Relaxed structures: amorphous Al0.9B0.1N1 on GaN

The learned potential PET-MAD made the insulator by melting and quenching. DFT then relaxed each cell, the stacks only partly.

A periodic stack with two interfaces, and hydrogen caps where the channel is cut (Al70B8Ga120H18N204), relaxed in r2SCAN:
420
Lattice="9.5674 5.5237 0 -9.5674 5.5237 0 0 0 47.9729" pbc="T T T"
Ga -4.793 2.788 0.008
Ga 1.648 2.801 0.045
Ga -3.198 5.557 0.011
Ga 0.007 5.552 0.003
Ga -1.638 2.809 0.055
N 0.007 1.838 0.564
N 3.212 1.855 0.643
N -7.971 4.617 0.637
N 1.61 4.631 0.649
N 7.968 4.617 0.644
N 0.002 7.394 0.635
N 3.183 7.381 0.647
N -3.199 1.859 0.664
N -4.796 4.631 0.65
N -1.592 4.637 0.665
N 4.802 4.622 0.653
N -3.184 7.392 0.654
Ga 0.001 1.836 2.579
Ga -7.971 4.603 2.589
Ga -4.786 4.607 2.592
Ga -1.595 4.612 2.608
Ga 1.598 4.612 2.6
Ga 4.786 4.605 2.593
Ga 7.97 4.603 2.591
Ga -6.369 7.364 2.595
Ga -3.188 7.371 2.594
Ga 0 7.373 2.584
Ga 3.186 7.367 2.591
Ga 6.372 7.364 2.604
N 0 0 3.237
N -4.784 2.762 3.237
N -1.595 2.762 3.237
N 1.595 2.762 3.237
N 4.784 2.762 3.237
N -6.378 5.524 3.237
N -3.189 5.524 3.237
N 0 5.524 3.237
N 3.189 5.524 3.237
N 6.378 5.524 3.237
N -1.595 8.286 3.237
N 1.595 8.286 3.237
Ga 0 0 5.194
Ga -4.784 2.762 5.194
Ga -1.595 2.762 5.194
Ga 1.595 2.762 5.194
Ga 4.784 2.762 5.194
Ga -6.378 5.524 5.194
Ga -3.189 5.524 5.194
Ga 0 5.524 5.194
Ga 3.189 5.524 5.194
Ga 6.378 5.524 5.194
Ga -1.595 8.286 5.194
Ga 1.595 8.286 5.194
N -3.189 1.841 5.835
N 0 1.841 5.835
N 3.189 1.841 5.835
N -7.973 4.603 5.835
N -4.784 4.603 5.835
N -1.595 4.603 5.835
N 1.595 4.603 5.835
N 4.784 4.603 5.835
N 7.973 4.603 5.835
N -3.189 7.365 5.835
N 0 7.365 5.835
N 3.189 7.365 5.835
Ga -3.189 1.841 7.792
Ga 0 1.841 7.792
Ga 3.189 1.841 7.792
Ga -7.973 4.603 7.792
Ga -4.784 4.603 7.792
Ga -1.595 4.603 7.792
Ga 1.595 4.603 7.792
Ga 4.784 4.603 7.792
Ga 7.973 4.603 7.792
Ga -3.189 7.365 7.792
Ga 0 7.365 7.792
Ga 3.189 7.365 7.792
N 0 0 8.432
N -4.784 2.762 8.432
N -1.595 2.762 8.432
N 1.595 2.762 8.432
N 4.784 2.762 8.432
N -6.378 5.524 8.432
N -3.189 5.524 8.432
N 0 5.524 8.432
N 3.189 5.524 8.432
N 6.378 5.524 8.432
N -1.595 8.286 8.432
N 1.595 8.286 8.432
Ga 0 0 10.389
Ga -4.784 2.762 10.389
Ga -1.595 2.762 10.389
Ga 1.595 2.762 10.389
Ga 4.784 2.762 10.389
Ga -6.378 5.524 10.389
Ga -3.189 5.524 10.389
Ga 0 5.524 10.389
Ga 3.189 5.524 10.389
Ga 6.378 5.524 10.389
Ga -1.595 8.286 10.389
Ga 1.595 8.286 10.389
N -3.189 1.841 11.029
N 0 1.841 11.029
N 3.189 1.841 11.029
N -7.973 4.603 11.029
N -4.784 4.603 11.029
N -1.595 4.603 11.029
N 1.595 4.603 11.029
N 4.784 4.603 11.029
N 7.973 4.603 11.029
N -3.189 7.365 11.029
N 0 7.365 11.029
N 3.189 7.365 11.029
H -3.189 1.841 12.049
H 0 1.841 12.049
H 3.189 1.841 12.049
H -7.973 4.603 12.049
H -1.595 4.603 12.049
H 4.784 4.603 12.049
H -3.189 7.365 12.049
H 0 7.365 12.049
H 3.189 7.365 12.049
H -3.189 1.841 16.009
H 0 1.841 16.009
H 3.189 1.841 16.009
H -7.973 4.603 16.009
H -1.595 4.603 16.009
H 4.784 4.603 16.009
H -3.189 7.365 16.009
H 0 7.365 16.009
H 3.189 7.365 16.009
N -3.189 1.841 17.029
N 0 1.841 17.029
N 3.189 1.841 17.029
N -7.973 4.603 17.029
N -4.784 4.603 17.029
N -1.595 4.603 17.029
N 1.595 4.603 17.029
N 4.784 4.603 17.029
N 7.973 4.603 17.029
N -3.189 7.365 17.029
N 0 7.365 17.029
N 3.189 7.365 17.029
Ga 0 0 17.669
Ga -4.784 2.762 17.669
Ga -1.595 2.762 17.669
Ga 1.595 2.762 17.669
Ga 4.784 2.762 17.669
Ga -6.378 5.524 17.669
Ga -3.189 5.524 17.669
Ga 0 5.524 17.669
Ga 3.189 5.524 17.669
Ga 6.378 5.524 17.669
Ga -1.595 8.286 17.669
Ga 1.595 8.286 17.669
N 0 0 19.626
N -4.784 2.762 19.626
N -1.595 2.762 19.626
N 1.595 2.762 19.626
N 4.784 2.762 19.626
N -6.378 5.524 19.626
N -3.189 5.524 19.626
N 0 5.524 19.626
N 3.189 5.524 19.626
N 6.378 5.524 19.626
N -1.595 8.286 19.626
N 1.595 8.286 19.626
Ga -3.189 1.841 20.266
Ga 0 1.841 20.266
Ga 3.189 1.841 20.266
Ga -7.973 4.603 20.266
Ga -4.784 4.603 20.266
Ga -1.595 4.603 20.266
Ga 1.595 4.603 20.266
Ga 4.784 4.603 20.266
Ga 7.973 4.603 20.266
Ga -3.189 7.365 20.266
Ga 0 7.365 20.266
Ga 3.189 7.365 20.266
N -3.189 1.841 22.223
N 0 1.841 22.223
N 3.189 1.841 22.223
N -7.973 4.603 22.223
N -4.784 4.603 22.223
N -1.595 4.603 22.223
N 1.595 4.603 22.223
N 4.784 4.603 22.223
N 7.973 4.603 22.223
N -3.189 7.365 22.223
N 0 7.365 22.223
N 3.189 7.365 22.223
Ga 0 0 22.863
Ga -4.784 2.762 22.863
Ga -1.595 2.762 22.863
Ga 1.595 2.762 22.863
Ga 4.784 2.762 22.863
Ga -6.378 5.524 22.863
Ga -3.189 5.524 22.863
Ga 0 5.524 22.863
Ga 3.189 5.524 22.863
Ga 6.378 5.524 22.863
Ga -1.595 8.286 22.863
Ga 1.595 8.286 22.863
N 0 0 24.82
N -4.784 2.762 24.82
N -1.595 2.762 24.82
N 1.595 2.762 24.82
N 4.784 2.762 24.82
N -6.378 5.524 24.82
N -3.189 5.524 24.82
N 0 5.524 24.82
N 3.189 5.524 24.82
N 6.378 5.524 24.82
N -1.595 8.286 24.82
N 1.595 8.286 24.82
Ga 1.592 4.595 25.445
Ga 0 7.364 25.443
Ga -3.193 1.848 25.488
Ga -0.003 1.846 25.484
Ga -7.966 4.616 25.469
Ga -4.792 4.599 25.502
Ga -1.608 4.592 25.46
Ga 4.792 4.595 25.453
Ga -6.384 7.36 25.49
Ga -3.188 7.357 25.475
Ga 3.197 7.369 25.453
Ga -1.589 10.126 25.473
N -0.01 1.844 27.436
N -1.638 4.548 27.391
N -7.949 4.629 27.412
N 1.584 4.578 27.377
N 4.808 4.57 27.391
N -3.182 7.32 27.421
N 0.01 7.339 27.373
N 3.199 7.355 27.392
N 6.356 7.364 27.45
N -1.573 10.11 27.423
N -4.817 4.571 27.472
N -6.396 7.35 27.45
Ga -0.046 5.473 27.968
Ga 3.194 5.494 27.954
Ga 6.394 5.514 28.048
Ga 1.599 8.3 27.98
Ga -1.609 2.731 28.135
Ga 1.579 2.767 28.112
Ga -9.541 5.529 28.081
Ga -3.203 5.47 28.105
Ga -4.775 8.244 28.066
Ga -1.575 8.243 28.051
Ga -6.372 5.529 28.176
Ga 4.754 8.255 28.159
N -0.098 5.423 29.879
N 3.214 5.46 29.875
N 1.602 8.314 29.895
N -3.215 5.415 30.042
N -9.509 5.529 30.024
N 6.414 5.488 29.996
N -4.752 8.247 30.002
N -1.502 8.196 29.993
N -1.626 2.687 30.11
N 1.567 2.843 30.084
N -6.364 5.562 30.202
N 4.682 8.183 30.195
Al 4.808 4.582 30.442
Al 0.129 7.218 30.45
Al 1.572 4.776 30.501
Al 2.988 7.2 30.531
Al -1.52 10.061 30.508
Al -3.146 7.282 30.621
Al 1.603 10.085 30.65
Al 0.034 1.826 30.718
Al 3.185 1.956 30.709
Al -1.617 4.537 30.668
Al 6.35 7.285 30.711
Al -4.766 4.551 30.785
N 1.395 6.428 31.815
N 4.746 4.688 32.298
N -1.531 10.043 32.321
N -2.967 7.159 32.388
N 3.056 2.652 32.514
N 1.535 9.799 32.516
N 0.096 1.733 32.615
B 3.942 3.659 32.567
N -1.458 4.489 32.568
N -4.592 4.441 32.702
N 6.425 7.17 32.656
Al 6.406 5.244 32.955
Al 0.129 5.506 33.138
Al 1.48 7.89 33.139
Al -1.855 8.358 33.123
Al -1.474 2.624 33.197
Al -3.036 5.571 33.234
Al -0.006 10.843 33.161
Al -6.376 4.432 33.414
Al -4.495 2.658 33.466
Al 1.528 2.673 33.656
N -0.268 7.338 33.722
N 3.243 8.054 33.894
N 6.473 3.908 34.302
N 1.041 4.379 34.318
N -0.38 10.682 34.919
N 1.637 1.564 35.136
N -1.651 2.447 35.089
B 5.536 3.337 35.079
N -2.627 5.808 35.134
N -6.336 4.954 35.206
B -7.126 6.029 35.253
Al -0.952 6.813 35.356
Al -1.833 9.97 35.65
Al -0.179 1.242 35.706
B -2.877 1.721 35.667
N -4.039 2.811 35.723
Al -2.495 4.067 35.745
B 1.227 4.71 35.73
Al 3.562 8.639 35.676
N -4.696 8.246 36.039
N 6.706 5.961 36.239
N -1.661 8.206 36.313
N 0.301 5.793 36.352
Al -3.271 7.094 36.603
N 2.142 4.083 36.711
N 2.567 8.213 37.172
Al 3.858 3.734 37.274
Al 1.201 7.067 37.381
N -2.249 4.136 37.548
N -0.059 1.501 37.586
Al 1.263 2.909 37.821
Al -3.854 3.208 37.894
Al -0.808 5.352 38.029
Al 6.364 5.577 38.018
B 2.912 9.346 38.055
Al -1.549 8.206 38.153
Al -1.356 2.665 38.3
N -7.678 4.934 38.266
B -7.114 6.16 38.349
N -2.969 7.05 38.42
N 4.844 4.658 38.492
Al 0.022 10.927 38.529
N 2.77 1.922 38.593
N -5.341 3.999 38.618
N -1.623 10.041 38.59
N -0.071 7.095 38.681
N -2.976 1.792 38.844
N 0.027 3.855 38.841
Al -3.24 7.132 40.235
Al 4.7 4.563 40.316
Al -4.902 4.541 40.404
Al 3.123 1.828 40.473
Al 0.013 7.211 40.522
Al -1.676 9.96 40.492
N 0.033 10.859 40.534
Al 0.126 3.967 40.611
Al 6.376 7.233 40.698
Al 3.232 7.331 40.787
N 4.7 2.729 40.961
N -3.484 5.505 41.049
N -1.631 8.156 41.003
N -6.438 5.55 41.08
N 3.37 5.58 41.084
N 1.616 8.219 41.112
Al -0.02 1.424 41.244
N 4.801 8.27 41.156
Al 1.57 10.077 41.201
N -1.412 2.545 41.276
N 1.409 2.567 41.263
N 6.374 5.343 41.275
N 0.038 5.579 41.283
B 6.338 4.966 42.753
Al -3.241 5.58 42.835
Al -4.667 8.261 42.831
Al -1.979 3.104 42.885
Al 2.052 3.084 42.854
Al 3.34 5.588 42.893
Al -1.637 8.251 42.879
Al -4.807 2.839 43.031
Al -6.282 5.579 42.957
Al 0.023 5.598 43.038
Al 1.599 8.217 43.031
N 7.543 4.496 43.44
N -7.828 4.557 43.365
N 4.942 4.612 43.445
N -3.188 7.332 43.532
N 3.279 1.913 43.557
N -3.235 2.097 43.627
N -4.773 4.669 43.597
N -1.584 4.72 43.615
N 1.699 4.686 43.621
N -0.02 7.435 43.604
N 3.212 7.363 43.586
Al -7.978 4.642 45.25
Al 7.884 4.642 45.255
Al -3.199 1.893 45.414
Al 3.231 1.88 45.434
Al -4.773 4.639 45.446
Al 4.862 4.639 45.362
Al -3.179 7.387 45.399
Al -1.601 4.659 45.467
Al 1.634 4.656 45.473
Al -0.015 7.426 45.457
Al 3.207 7.392 45.454
Al -0.003 1.86 45.935
N 9.543 5.532 45.915
N 1.608 2.786 46.022
N 4.805 2.805 46.008
N 3.242 5.539 46.018
N -6.402 5.566 45.98
N 0.02 5.56 46.03
N 6.387 5.588 46.014
N -1.607 8.337 46.002
N 1.6 8.337 45.987
N -4.792 2.804 46.057
N -1.582 2.808 46.058
N -3.187 5.561 46.054
Ga -6.388 5.538 47.934
Ga 6.385 5.548 47.944
Ga -1.604 8.308 47.941
Ga 1.602 8.307 47.938
Ga -0.007 10.983 47.942
Ga 4.807 2.792 47.954
Ga 3.225 5.544 47.964

A periodic stack with two interfaces, and hydrogen caps where the channel is cut (Al70B8Ga120H18N204), relaxed in r2SCAN:
420
Lattice="9.5674 5.5237 0 -9.5674 5.5237 0 0 0 47.8972" pbc="T T T"
Ga 1.603 2.755 0
Ga -6.349 5.509 0.006
Ga 3.186 5.503 0.041
Ga 6.408 5.498 0.023
Ga 4.822 8.258 0.059
N 0.011 1.807 0.619
N -1.574 4.574 0.607
N 0.004 7.343 0.615
N -6.364 7.357 0.648
N -3.17 7.362 0.618
N -1.562 10.097 0.625
N 1.597 10.114 0.618
N -3.145 1.817 0.663
N -4.755 4.589 0.664
N 1.591 4.591 0.665
N 4.798 4.587 0.654
N 3.192 7.359 0.657
Ga -3.178 1.84 2.6
Ga -0.002 1.835 2.573
Ga 3.192 1.843 2.59
Ga -4.779 4.605 2.599
Ga -1.591 4.598 2.568
Ga 1.59 4.603 2.599
Ga 4.786 4.599 2.596
Ga -3.186 7.367 2.574
Ga -0.001 7.362 2.573
Ga 3.186 7.367 2.598
Ga -1.585 10.122 2.578
Ga 1.591 10.127 2.573
N 0 0 3.237
N -4.784 2.762 3.237
N -1.595 2.762 3.237
N 1.595 2.762 3.237
N 4.784 2.762 3.237
N -6.378 5.524 3.237
N -3.189 5.524 3.237
N 0 5.524 3.237
N 3.189 5.524 3.237
N 6.378 5.524 3.237
N -1.595 8.286 3.237
N 1.595 8.286 3.237
Ga 0 0 5.194
Ga -4.784 2.762 5.194
Ga -1.595 2.762 5.194
Ga 1.595 2.762 5.194
Ga 4.784 2.762 5.194
Ga -6.378 5.524 5.194
Ga -3.189 5.524 5.194
Ga 0 5.524 5.194
Ga 3.189 5.524 5.194
Ga 6.378 5.524 5.194
Ga -1.595 8.286 5.194
Ga 1.595 8.286 5.194
N -3.189 1.841 5.835
N 0 1.841 5.835
N 3.189 1.841 5.835
N -7.973 4.603 5.835
N -4.784 4.603 5.835
N -1.595 4.603 5.835
N 1.595 4.603 5.835
N 4.784 4.603 5.835
N 7.973 4.603 5.835
N -3.189 7.365 5.835
N 0 7.365 5.835
N 3.189 7.365 5.835
Ga -3.189 1.841 7.792
Ga 0 1.841 7.792
Ga 3.189 1.841 7.792
Ga -7.973 4.603 7.792
Ga -4.784 4.603 7.792
Ga -1.595 4.603 7.792
Ga 1.595 4.603 7.792
Ga 4.784 4.603 7.792
Ga 7.973 4.603 7.792
Ga -3.189 7.365 7.792
Ga 0 7.365 7.792
Ga 3.189 7.365 7.792
N 0 0 8.432
N -4.784 2.762 8.432
N -1.595 2.762 8.432
N 1.595 2.762 8.432
N 4.784 2.762 8.432
N -6.378 5.524 8.432
N -3.189 5.524 8.432
N 0 5.524 8.432
N 3.189 5.524 8.432
N 6.378 5.524 8.432
N -1.595 8.286 8.432
N 1.595 8.286 8.432
Ga 0 0 10.389
Ga -4.784 2.762 10.389
Ga -1.595 2.762 10.389
Ga 1.595 2.762 10.389
Ga 4.784 2.762 10.389
Ga -6.378 5.524 10.389
Ga -3.189 5.524 10.389
Ga 0 5.524 10.389
Ga 3.189 5.524 10.389
Ga 6.378 5.524 10.389
Ga -1.595 8.286 10.389
Ga 1.595 8.286 10.389
N -3.189 1.841 11.029
N 0 1.841 11.029
N 3.189 1.841 11.029
N -7.973 4.603 11.029
N -4.784 4.603 11.029
N -1.595 4.603 11.029
N 1.595 4.603 11.029
N 4.784 4.603 11.029
N 7.973 4.603 11.029
N -3.189 7.365 11.029
N 0 7.365 11.029
N 3.189 7.365 11.029
H -3.189 1.841 12.049
H 0 1.841 12.049
H 3.189 1.841 12.049
H -7.973 4.603 12.049
H -1.595 4.603 12.049
H 4.784 4.603 12.049
H -3.189 7.365 12.049
H 0 7.365 12.049
H 3.189 7.365 12.049
H -3.189 1.841 16.009
H 0 1.841 16.009
H 3.189 1.841 16.009
H -7.973 4.603 16.009
H -1.595 4.603 16.009
H 4.784 4.603 16.009
H -3.189 7.365 16.009
H 0 7.365 16.009
H 3.189 7.365 16.009
N -3.189 1.841 17.029
N 0 1.841 17.029
N 3.189 1.841 17.029
N -7.973 4.603 17.029
N -4.784 4.603 17.029
N -1.595 4.603 17.029
N 1.595 4.603 17.029
N 4.784 4.603 17.029
N 7.973 4.603 17.029
N -3.189 7.365 17.029
N 0 7.365 17.029
N 3.189 7.365 17.029
Ga 0 0 17.669
Ga -4.784 2.762 17.669
Ga -1.595 2.762 17.669
Ga 1.595 2.762 17.669
Ga 4.784 2.762 17.669
Ga -6.378 5.524 17.669
Ga -3.189 5.524 17.669
Ga 0 5.524 17.669
Ga 3.189 5.524 17.669
Ga 6.378 5.524 17.669
Ga -1.595 8.286 17.669
Ga 1.595 8.286 17.669
N 0 0 19.626
N -4.784 2.762 19.626
N -1.595 2.762 19.626
N 1.595 2.762 19.626
N 4.784 2.762 19.626
N -6.378 5.524 19.626
N -3.189 5.524 19.626
N 0 5.524 19.626
N 3.189 5.524 19.626
N 6.378 5.524 19.626
N -1.595 8.286 19.626
N 1.595 8.286 19.626
Ga -3.189 1.841 20.266
Ga 0 1.841 20.266
Ga 3.189 1.841 20.266
Ga -7.973 4.603 20.266
Ga -4.784 4.603 20.266
Ga -1.595 4.603 20.266
Ga 1.595 4.603 20.266
Ga 4.784 4.603 20.266
Ga 7.973 4.603 20.266
Ga -3.189 7.365 20.266
Ga 0 7.365 20.266
Ga 3.189 7.365 20.266
N -3.189 1.841 22.223
N 0 1.841 22.223
N 3.189 1.841 22.223
N -7.973 4.603 22.223
N -4.784 4.603 22.223
N -1.595 4.603 22.223
N 1.595 4.603 22.223
N 4.784 4.603 22.223
N 7.973 4.603 22.223
N -3.189 7.365 22.223
N 0 7.365 22.223
N 3.189 7.365 22.223
Ga 0 0 22.863
Ga -4.784 2.762 22.863
Ga -1.595 2.762 22.863
Ga 1.595 2.762 22.863
Ga 4.784 2.762 22.863
Ga -6.378 5.524 22.863
Ga -3.189 5.524 22.863
Ga 0 5.524 22.863
Ga 3.189 5.524 22.863
Ga 6.378 5.524 22.863
Ga -1.595 8.286 22.863
Ga 1.595 8.286 22.863
N 0 0 24.82
N -4.784 2.762 24.82
N -1.595 2.762 24.82
N 1.595 2.762 24.82
N 4.784 2.762 24.82
N -6.378 5.524 24.82
N -3.189 5.524 24.82
N 0 5.524 24.82
N 3.189 5.524 24.82
N 6.378 5.524 24.82
N -1.595 8.286 24.82
N 1.595 8.286 24.82
Ga 1.592 4.609 25.432
Ga -3.194 1.843 25.465
Ga -0.002 1.846 25.459
Ga 3.19 1.844 25.463
Ga -7.971 4.601 25.471
Ga -4.785 4.606 25.471
Ga -1.595 4.61 25.466
Ga 4.78 4.605 25.464
Ga 7.968 4.602 25.474
Ga -3.19 7.369 25.473
Ga 0 7.367 25.475
Ga 3.186 7.368 25.474
N -3.217 1.858 27.412
N -0.007 1.874 27.417
N 3.174 1.87 27.42
N -7.98 4.61 27.424
N -4.799 4.624 27.421
N -1.602 4.636 27.421
N 1.576 4.631 27.36
N 4.749 4.623 27.419
N 7.95 4.613 27.432
N -3.204 7.391 27.424
N -0.004 7.372 27.436
N 3.169 7.374 27.436
Ga -0.011 0.02 28.043
Ga -1.629 2.79 28.05
Ga 1.589 2.817 28.014
Ga 3.148 5.53 28.045
Ga -4.81 2.786 28.086
Ga 4.772 2.788 28.082
Ga -3.206 5.548 28.083
Ga 0.002 5.531 28.062
Ga 6.339 5.541 28.074
Ga -6.39 5.552 28.075
Ga -1.597 8.284 28.097
Ga 1.581 8.298 28.114
N -0.012 0.08 29.979
N -1.651 2.796 29.98
N 4.755 2.81 30.036
N 1.58 3.087 30.017
N 6.272 5.536 30.022
N -6.414 5.622 30.024
N -3.194 5.564 30.018
N 4.714 8.303 30.036
B 1.559 4.648 30.138
N 0.219 5.409 30.067
N 2.913 5.417 30.051
N -1.571 8.26 30.053
N 1.585 8.314 30.077
Al -0.031 1.966 30.507
Al 7.943 4.637 30.547
Al 3.162 1.951 30.627
Al -7.996 4.672 30.593
Al -3.218 7.398 30.618
Al 6.32 7.396 30.599
Al -1.601 4.61 30.686
Al 4.656 4.617 30.685
Al -4.812 4.659 30.653
Al 3.136 7.336 30.674
Al 0.056 7.315 30.753
N -0.007 1.943 32.335
N 7.946 4.685 32.394
N 3.127 1.923 32.517
N -1.863 4.554 32.47
N -8.002 4.718 32.465
N -4.876 4.702 32.542
N 3.244 7.371 32.546
N 6.329 7.376 32.462
N -3.263 7.461 32.489
N 4.691 4.674 32.575
N 0.031 7.537 32.595
Al -0.061 0.119 32.949
Al -1.64 2.808 32.936
Al 6.363 5.551 33.029
Al -1.627 8.385 32.977
Al 1.679 8.389 32.982
Al -4.757 2.848 33.133
Al 1.529 2.805 33.063
Al 4.717 2.84 33.141
Al -6.452 5.609 33.133
Al -3.213 5.618 33.109
N 1.708 4.597 33.517
Al 3.214 5.636 33.527
Al 0.063 7.128 34.607
B 0.919 4.314 34.693
N -0.075 0.367 34.816
N -1.48 2.616 34.799
N -1.487 8.244 34.821
N 1.661 8.276 34.816
N 6.496 5.465 34.854
B -0.172 1.864 34.976
N 1.073 2.73 34.968
N -4.642 2.938 35.034
N -6.551 5.628 35.048
N -3.188 5.705 35.037
N 4.686 2.831 35.059
N -0.03 5.263 35.376
Al 1.329 10.143 35.442
Al -1.787 4.406 35.458
Al 6.524 7.238 35.474
Al 2.929 1.978 35.589
Al 5.034 4.627 35.617
Al -4.809 4.81 35.595
N 3.577 5.818 35.556
Al -3.111 7.657 35.557
Al 3.26 7.704 35.703
Al -1.415 10.112 35.664
N 0.229 9.599 36.817
N -2.577 9.336 37.035
N 7.009 6.965 37.205
N 2.773 2.287 37.439
N -1.998 4.045 37.377
N -4.789 5.031 37.399
Al -0.265 5.087 37.39
Al 3.083 5.888 37.555
N 2.897 7.873 37.606
B 2.091 3.416 37.691
Al -0.986 8.396 37.66
B -2.71 2.746 37.811
N 1.556 4.652 37.801
Al 6.599 5.358 38.038
Al -3.07 5.693 38.022
N -1.285 6.533 38.022
Al -5.839 6.333 38.277
Al 1.404 9.238 38.265
Al -5.434 3.589 38.37
N 4.596 5.22 38.525
N -4.183 7.244 38.669
N -3.773 2.801 38.85
N -7.059 5.074 39.011
Al 4.751 3.447 39.304
N -0.004 8.552 39.278
Al 5.33 6.612 39.806
N 6.968 5.445 39.883
Al -0.664 6.845 39.948
Al -1.302 9.523 40.236
Al -8.081 5.847 40.541
Al -3.632 7.077 40.495
Al -3.341 3.472 40.58
Al 0.017 3.478 40.731
N 0.025 5.343 40.835
N 1.318 2.197 40.914
N -3.42 5.284 40.905
N 4.712 2.872 40.99
N -1.936 7.903 40.961
N -1.641 2.688 41.093
N 4.996 7.692 41.215
Al 7.846 6.356 41.281
N -0.3 10.719 41.282
N -7.62 4.481 41.834
B 0.54 10.001 42.208
Al 1.672 2.637 42.713
Al 0.095 5.482 42.686
Al 4.713 2.9 42.769
Al -3.188 5.462 42.763
Al -1.639 8.176 42.771
Al 1.98 8.333 42.866
Al -1.686 2.81 42.96
Al -6.363 5.367 43.025
Al 4.898 8.017 42.964
N 0.117 8.972 43.249
N 7.319 6.375 43.32
N 0.035 3.62 43.366
N 3.164 3.938 43.421
N 6.33 3.903 43.437
B 3.274 5.425 43.358
B 6.138 5.417 43.374
N 1.992 6.329 43.361
N -1.524 6.37 43.407
N -4.696 6.476 43.387
N -3.21 3.684 43.504
N 4.709 6.067 43.58
N -7.536 6.641 43.611
N -6.082 3.532 43.661
Al 7.936 6.362 45.211
Al 0.052 9.182 45.191
Al 0.054 3.644 45.269
Al 3.174 3.649 45.331
Al -4.761 6.428 45.276
Al -1.558 6.392 45.274
Al 1.663 6.409 45.308
Al -7.905 6.45 45.331
Al -3.183 9.185 45.335
Al -3.176 3.666 45.359
Al 4.792 6.359 45.486
Al 3.287 9.143 45.462
N -1.558 2.701 45.837
N -1.561 8.264 45.831
N 0.006 11.016 45.805
N -3.159 5.508 45.923
N 0.051 5.496 45.867
N -4.778 8.269 45.897
N 1.617 8.25 45.89
N 1.603 2.765 45.967
N -6.319 5.471 45.975
N 3.191 5.482 46.002
N 6.404 5.471 45.978
N 4.86 8.2 46.021
Ga -1.567 2.724 47.835
Ga 0.021 5.5 47.846
Ga -1.573 8.268 47.827
Ga 0.009 11.023 47.808
Ga -3.173 5.513 47.87
Ga -4.778 8.272 47.87
Ga 1.595 8.268 47.866
